Relaxed structures from a DFT study of atomic Br adsorbed on bare TiN(100)

They can include metastable forms and reference structures, such as a clean host or a free molecule. Learned potentials proposed many of the starting structures, and made any amorphous part.

A slab (BrN52Ti52), relaxed in r2SCAN+rVV10 with the first 52 atoms held:
105
Lattice="10.77 0 0 0 10.77 0 0 0 23" pbc="T T F"
N 0 0 5
Ti 2.071 0.414 5
N 4.142 0.828 5
Ti 6.213 1.243 5
N 8.285 1.657 5
Ti 10.356 2.071 5
N 1.657 2.485 5
Ti 3.728 2.9 5
N 5.799 3.314 5
Ti 7.87 3.728 5
N 9.941 4.142 5
Ti 1.243 4.557 5
N 3.314 4.971 5
Ti 5.385 5.385 5
N 7.456 5.799 5
Ti 9.527 6.213 5
N 0.828 6.628 5
Ti 2.9 7.042 5
N 4.971 7.456 5
Ti 7.042 7.87 5
N 9.113 8.285 5
Ti 0.414 8.699 5
N 2.485 9.113 5
Ti 4.557 9.527 5
N 6.628 9.941 5
Ti 8.699 10.356 5
Ti 0 0 7.112
N 2.071 0.414 7.112
Ti 4.142 0.828 7.112
N 6.213 1.243 7.112
Ti 8.285 1.657 7.112
N 10.356 2.071 7.112
Ti 1.657 2.485 7.112
N 3.728 2.9 7.112
Ti 5.799 3.314 7.112
N 7.87 3.728 7.112
Ti 9.941 4.142 7.112
N 1.243 4.557 7.112
Ti 3.314 4.971 7.112
N 5.385 5.385 7.112
Ti 7.456 5.799 7.112
N 9.527 6.213 7.112
Ti 0.828 6.628 7.112
N 2.9 7.042 7.112
Ti 4.971 7.456 7.112
N 7.042 7.87 7.112
Ti 9.113 8.285 7.112
N 0.414 8.699 7.112
Ti 2.485 9.113 7.112
N 4.557 9.527 7.112
Ti 6.628 9.941 7.112
N 8.699 10.356 7.112
Ti 2.071 0.414 9.224
N 4.143 0.83 9.239
Ti 6.213 1.248 9.221
N 8.283 1.66 9.24
Ti 10.354 2.071 9.225
N 1.656 2.486 9.239
Ti 3.728 2.901 9.224
N 5.8 3.316 9.243
Ti 7.867 3.749 9.222
N 9.94 4.143 9.243
Ti 1.237 4.557 9.221
N 3.317 4.972 9.24
Ti 5.406 5.389 9.222
Ti 9.506 6.21 9.222
N 0.825 6.627 9.24
Ti 2.905 7.042 9.221
N 4.973 7.456 9.243
Ti 7.046 7.849 9.222
N 9.113 8.283 9.243
Ti 0.415 8.697 9.225
N 2.487 9.112 9.239
Ti 4.558 9.528 9.224
N 6.629 9.938 9.24
Ti 8.699 10.351 9.221
N -0.001 10.769 9.24
N 7.456 5.799 9.268
Ti 4.145 0.831 11.232
Ti 8.284 1.652 11.229
Ti 1.655 2.488 11.232
Ti 5.803 3.321 11.239
Ti 9.935 4.146 11.239
Ti 3.309 4.971 11.229
Ti 0.833 6.628 11.229
Ti 4.978 7.452 11.239
Ti 9.108 8.277 11.239
Ti 2.488 9.111 11.232
Ti 6.628 9.946 11.229
Ti 10.768 10.767 11.232
N 7.874 3.714 11.334
N 5.371 5.382 11.334
N 9.541 6.217 11.334
N 7.038 7.885 11.334
N 2.071 0.414 11.38
N 6.214 1.244 11.377
N 10.355 2.069 11.377
N 3.726 2.901 11.377
N 1.242 4.557 11.377
Ti 7.457 5.799 11.428
N 2.901 7.041 11.377
N 0.417 8.698 11.377
N 4.558 9.53 11.377
N 8.698 10.354 11.378
Br 7.455 5.8 13.966

A slab (BrN52Ti52), relaxed in r2SCAN+rVV10 with the first 52 atoms held:
105
Lattice="10.77 0 0 0 10.77 0 0 0 23" pbc="T T F"
N 0 0 5
Ti 2.071 0.414 5
N 4.142 0.828 5
Ti 6.213 1.243 5
N 8.285 1.657 5
Ti 10.356 2.071 5
N 1.657 2.485 5
Ti 3.728 2.9 5
N 5.799 3.314 5
Ti 7.87 3.728 5
N 9.941 4.142 5
Ti 1.243 4.557 5
N 3.314 4.971 5
Ti 5.385 5.385 5
N 7.456 5.799 5
Ti 9.527 6.213 5
N 0.828 6.628 5
Ti 2.9 7.042 5
N 4.971 7.456 5
Ti 7.042 7.87 5
N 9.113 8.285 5
Ti 0.414 8.699 5
N 2.485 9.113 5
Ti 4.557 9.527 5
N 6.628 9.941 5
Ti 8.699 10.356 5
Ti 0 0 7.112
N 2.071 0.414 7.112
Ti 4.142 0.828 7.112
N 6.213 1.243 7.112
Ti 8.285 1.657 7.112
N 10.356 2.071 7.112
Ti 1.657 2.485 7.112
N 3.728 2.9 7.112
Ti 5.799 3.314 7.112
N 7.87 3.728 7.112
Ti 9.941 4.142 7.112
N 1.243 4.557 7.112
Ti 3.314 4.971 7.112
N 5.385 5.385 7.112
Ti 7.456 5.799 7.112
N 9.527 6.213 7.112
Ti 0.828 6.628 7.112
N 2.9 7.042 7.112
Ti 4.971 7.456 7.112
N 7.042 7.87 7.112
Ti 9.113 8.285 7.112
N 0.414 8.699 7.112
Ti 2.485 9.113 7.112
N 4.557 9.527 7.112
Ti 6.628 9.941 7.112
N 8.699 10.356 7.112
N 10.767 -0.001 9.241
Ti 2.077 0.414 9.221
N 4.144 0.828 9.243
Ti 6.217 1.221 9.222
N 8.284 1.655 9.243
Ti 10.356 2.069 9.224
N 1.658 2.485 9.24
Ti 3.73 2.9 9.224
N 5.801 3.311 9.24
Ti 7.87 3.723 9.221
N 9.941 4.141 9.239
Ti 1.243 4.557 9.224
N 3.315 4.972 9.24
Ti 5.385 5.39 9.221
N 7.455 5.802 9.24
Ti 9.526 6.213 9.225
N 0.827 6.629 9.239
Ti 2.899 7.044 9.224
N 4.971 7.458 9.243
Ti 7.038 7.892 9.222
N 9.111 8.285 9.243
Ti 0.409 8.699 9.222
N 2.489 9.114 9.24
Ti 4.578 9.531 9.222
Ti 8.677 10.352 9.222
N 6.628 9.941 9.267
Ti 0.004 0 11.229
Ti 4.149 0.825 11.239
Ti 8.281 1.649 11.239
Ti 1.66 2.483 11.232
Ti 5.8 3.318 11.229
Ti 9.939 4.14 11.232
Ti 3.316 4.973 11.232
Ti 7.457 5.795 11.229
Ti 0.826 6.63 11.232
Ti 4.976 7.462 11.239
Ti 9.106 8.29 11.239
Ti 2.482 9.113 11.229
N 6.21 1.257 11.334
N 7.046 7.855 11.334
N 4.543 9.524 11.336
N 8.715 10.36 11.332
N 2.072 0.414 11.377
N 10.358 2.07 11.377
N 3.729 2.902 11.377
N 7.87 3.727 11.377
N 1.243 4.556 11.38
N 5.386 5.386 11.377
N 9.527 6.211 11.377
N 2.897 7.043 11.377
N 0.413 8.699 11.377
Ti 6.626 9.941 11.428
Br 6.644 9.943 13.965

A slab (BrN52Ti52), relaxed in rev-vdW-DF2 with the first 52 atoms held:
105
Lattice="10.7851 0 0 0 10.7851 0 0 0 23.0322" pbc="T T F"
N 0 0 5.007
Ti 2.074 0.415 5.007
N 4.148 0.829 5.007
Ti 6.222 1.245 5.007
N 8.297 1.659 5.007
Ti 10.37 2.074 5.007
N 1.659 2.489 5.007
Ti 3.733 2.904 5.007
N 5.807 3.319 5.007
Ti 7.881 3.733 5.007
N 9.955 4.148 5.007
Ti 1.245 4.563 5.007
N 3.319 4.978 5.007
Ti 5.393 5.393 5.007
N 7.466 5.807 5.007
Ti 9.54 6.222 5.007
N 0.829 6.637 5.007
Ti 2.904 7.052 5.007
N 4.978 7.466 5.007
Ti 7.052 7.881 5.007
N 9.126 8.297 5.007
Ti 0.415 8.711 5.007
N 2.489 9.126 5.007
Ti 4.563 9.54 5.007
N 6.637 9.955 5.007
Ti 8.711 10.37 5.007
Ti 0 0 7.122
N 2.074 0.415 7.122
Ti 4.148 0.829 7.122
N 6.222 1.245 7.122
Ti 8.297 1.659 7.122
N 10.37 2.074 7.122
Ti 1.659 2.489 7.122
N 3.733 2.904 7.122
Ti 5.807 3.319 7.122
N 7.881 3.733 7.122
Ti 9.955 4.148 7.122
N 1.245 4.563 7.122
Ti 3.319 4.978 7.122
N 5.393 5.393 7.122
Ti 7.466 5.807 7.122
N 9.54 6.222 7.122
Ti 0.829 6.637 7.122
N 2.904 7.052 7.122
Ti 4.978 7.466 7.122
N 7.052 7.881 7.122
Ti 9.126 8.297 7.122
N 0.415 8.711 7.122
Ti 2.489 9.126 7.122
N 4.563 9.54 7.122
Ti 6.637 9.955 7.122
N 8.711 10.37 7.122
Ti 2.074 0.415 9.232
Ti 6.222 1.249 9.229
Ti 10.369 2.074 9.233
Ti 3.733 2.905 9.232
Ti 7.877 3.755 9.231
Ti 1.239 4.563 9.229
Ti 5.414 5.397 9.231
Ti 9.519 6.218 9.231
Ti 2.908 7.052 9.229
Ti 7.056 7.859 9.231
Ti 0.415 8.71 9.233
Ti 4.564 9.541 9.232
Ti 8.711 10.366 9.229
N 4.149 0.831 9.252
N 8.295 1.663 9.253
N 1.658 2.49 9.253
N 5.808 3.321 9.256
N 9.953 4.148 9.256
N 3.322 4.979 9.253
N 7.467 5.807 9.277
N 0.826 6.636 9.253
N 4.98 7.466 9.256
N 9.126 8.294 9.256
N 2.49 9.125 9.252
N 6.638 9.952 9.253
N -0.001 10.784 9.253
Ti 4.15 0.832 11.246
Ti 8.296 1.656 11.242
Ti 1.657 2.491 11.246
Ti 3.316 4.978 11.242
Ti 0.832 6.637 11.242
Ti 2.491 9.124 11.246
Ti 6.637 9.958 11.242
Ti 10.783 10.783 11.246
Ti 5.811 3.325 11.253
Ti 9.95 4.151 11.253
Ti 4.984 7.463 11.253
Ti 9.122 8.29 11.253
N 2.074 0.415 11.394
N 6.223 1.246 11.391
N 10.37 2.072 11.392
N 3.732 2.905 11.392
N 7.885 3.717 11.351
N 1.243 4.563 11.391
N 5.377 5.389 11.351
Ti 7.467 5.807 11.44
N 9.556 6.226 11.352
N 2.905 7.051 11.391
N 7.048 7.897 11.351
N 0.417 8.71 11.391
N 4.564 9.543 11.392
N 8.711 10.368 11.391
Br 7.465 5.808 13.98

A slab (BrN52Ti52), relaxed in vdW-DF2 with the first 52 atoms held:
105
Lattice="11.0371 0 0 0 11.0371 0 0 0 23.5704" pbc="T T F"
N 0 0 5.124
Ti 2.122 0.424 5.124
N 4.245 0.849 5.124
Ti 6.367 1.274 5.124
N 8.491 1.698 5.124
Ti 10.613 2.122 5.124
N 1.698 2.547 5.124
Ti 3.821 2.972 5.124
N 5.943 3.396 5.124
Ti 8.065 3.821 5.124
N 10.188 4.245 5.124
Ti 1.274 4.67 5.124
N 3.396 5.094 5.124
Ti 5.519 5.519 5.124
N 7.641 5.943 5.124
Ti 9.763 6.367 5.124
N 0.849 6.792 5.124
Ti 2.972 7.217 5.124
N 5.094 7.641 5.124
Ti 7.217 8.065 5.124
N 9.339 8.491 5.124
Ti 0.424 8.915 5.124
N 2.547 9.339 5.124
Ti 4.67 9.763 5.124
N 6.792 10.188 5.124
Ti 8.915 10.613 5.124
Ti 0 0 7.288
N 2.122 0.424 7.288
Ti 4.245 0.849 7.288
N 6.367 1.274 7.288
Ti 8.491 1.698 7.288
N 10.613 2.122 7.288
Ti 1.698 2.547 7.288
N 3.821 2.972 7.288
Ti 5.943 3.396 7.288
N 8.065 3.821 7.288
Ti 10.188 4.245 7.288
N 1.274 4.67 7.288
Ti 3.396 5.094 7.288
N 5.519 5.519 7.288
Ti 7.641 5.943 7.288
N 9.763 6.367 7.288
Ti 0.849 6.792 7.288
N 2.972 7.217 7.288
Ti 5.094 7.641 7.288
N 7.217 8.065 7.288
Ti 9.339 8.491 7.288
N 0.424 8.915 7.288
Ti 2.547 9.339 7.288
N 4.67 9.763 7.288
Ti 6.792 10.188 7.288
N 8.915 10.613 7.288
Ti 6.367 1.281 9.447
Ti 1.266 4.67 9.447
Ti 2.979 7.217 9.447
Ti 8.915 10.605 9.447
Ti 2.123 0.424 9.451
N 4.246 0.851 9.48
N 8.489 1.702 9.481
Ti 10.611 2.122 9.451
N 1.697 2.548 9.48
Ti 3.82 2.974 9.451
N 5.943 3.398 9.482
Ti 8.06 3.852 9.455
N 10.186 4.245 9.482
N 3.4 5.095 9.482
Ti 5.55 5.524 9.455
N 7.641 5.943 9.498
Ti 9.732 6.362 9.455
N 0.845 6.791 9.481
N 5.096 7.641 9.482
Ti 7.222 8.034 9.455
N 9.339 8.488 9.482
Ti 0.425 8.912 9.451
N 2.549 9.338 9.48
Ti 4.671 9.764 9.451
N 6.793 10.185 9.482
N 11.036 11.036 9.48
Ti 4.248 0.852 11.516
Ti 8.49 1.692 11.512
Ti 1.696 2.55 11.516
Ti 5.946 3.402 11.521
Ti 10.182 4.248 11.522
Ti 3.39 5.094 11.512
Ti 0.854 6.792 11.512
Ti 5.1 7.638 11.521
Ti 9.335 8.484 11.521
Ti 2.55 9.336 11.517
Ti 6.792 10.194 11.512
Ti 11.035 11.034 11.516
N 2.123 0.425 11.648
N 6.368 1.274 11.646
N 10.612 2.119 11.647
N 3.818 2.973 11.647
N 8.069 3.806 11.609
N 1.273 4.669 11.646
N 5.504 5.515 11.609
N 9.778 6.371 11.61
N 2.972 7.216 11.647
N 7.213 8.08 11.609
N 0.427 8.914 11.647
N 4.67 9.767 11.647
N 8.914 10.612 11.647
Ti 7.642 5.943 11.755
Br 7.639 5.944 14.336

A slab (BrN52Ti52), relaxed in RPBE with the first 52 atoms held:
105
Lattice="10.896 0 0 0 10.896 0 0 0 23.2691" pbc="T T F"
N 0 0 5.058
Ti 2.095 0.419 5.058
N 4.191 0.838 5.058
Ti 6.286 1.258 5.058
N 8.382 1.676 5.058
Ti 10.477 2.095 5.058
N 1.676 2.514 5.058
Ti 3.772 2.934 5.058
N 5.867 3.353 5.058
Ti 7.962 3.772 5.058
N 10.057 4.191 5.058
Ti 1.258 4.61 5.058
N 3.353 5.029 5.058
Ti 5.448 5.448 5.058
N 7.543 5.867 5.058
Ti 9.639 6.286 5.058
N 0.838 6.706 5.058
Ti 2.934 7.124 5.058
N 5.029 7.543 5.058
Ti 7.124 7.962 5.058
N 9.22 8.382 5.058
Ti 0.419 8.801 5.058
N 2.514 9.22 5.058
Ti 4.61 9.639 5.058
N 6.706 10.057 5.058
Ti 8.801 10.477 5.058
Ti 0 0 7.195
N 2.095 0.419 7.195
Ti 4.191 0.838 7.195
N 6.286 1.258 7.195
Ti 8.382 1.676 7.195
N 10.477 2.095 7.195
Ti 1.676 2.514 7.195
N 3.772 2.934 7.195
Ti 5.867 3.353 7.195
N 7.962 3.772 7.195
Ti 10.057 4.191 7.195
N 1.258 4.61 7.195
Ti 3.353 5.029 7.195
N 5.448 5.448 7.195
Ti 7.543 5.867 7.195
N 9.639 6.286 7.195
Ti 0.838 6.706 7.195
N 2.934 7.124 7.195
Ti 5.029 7.543 7.195
N 7.124 7.962 7.195
Ti 9.22 8.382 7.195
N 0.419 8.801 7.195
Ti 2.514 9.22 7.195
N 4.61 9.639 7.195
Ti 6.706 10.057 7.195
N 8.801 10.477 7.195
Ti 2.095 0.419 9.33
N 4.192 0.839 9.344
Ti 6.286 1.263 9.328
N 8.38 1.68 9.345
Ti 10.475 2.095 9.331
N 1.675 2.515 9.344
Ti 3.772 2.935 9.331
N 5.868 3.356 9.35
Ti 7.958 3.797 9.334
N 10.055 4.192 9.35
Ti 1.251 4.61 9.328
N 3.357 5.03 9.345
Ti 5.473 5.452 9.334
Ti 9.614 6.282 9.334
N 0.834 6.704 9.345
Ti 2.939 7.124 9.329
N 5.032 7.542 9.35
Ti 7.129 7.937 9.334
N 9.219 8.379 9.35
Ti 0.419 8.799 9.331
N 2.516 9.219 9.344
Ti 4.612 9.639 9.331
N 6.706 10.054 9.345
Ti 8.8 10.472 9.329
N 10.895 10.895 9.344
N 7.543 5.867 9.38
Ti 8.382 1.672 11.348
Ti 3.348 5.028 11.349
Ti 0.842 6.706 11.348
Ti 6.704 10.062 11.349
Ti 4.192 0.839 11.352
Ti 1.675 2.516 11.352
Ti 5.869 3.355 11.361
Ti 10.056 4.192 11.361
Ti 5.032 7.542 11.361
Ti 9.218 8.379 11.361
Ti 2.516 9.218 11.353
Ti 10.895 10.895 11.353
N 2.095 0.419 11.517
N 6.285 1.257 11.514
N 10.478 2.093 11.514
N 3.77 2.933 11.514
N 7.967 3.753 11.474
N 1.257 4.609 11.514
N 5.429 5.443 11.473
N 9.657 6.291 11.474
N 2.933 7.125 11.514
N 7.12 7.981 11.473
N 0.421 8.802 11.514
N 4.609 9.641 11.514
N 8.801 10.477 11.514
Ti 7.544 5.867 11.568
Br 7.542 5.868 14.158
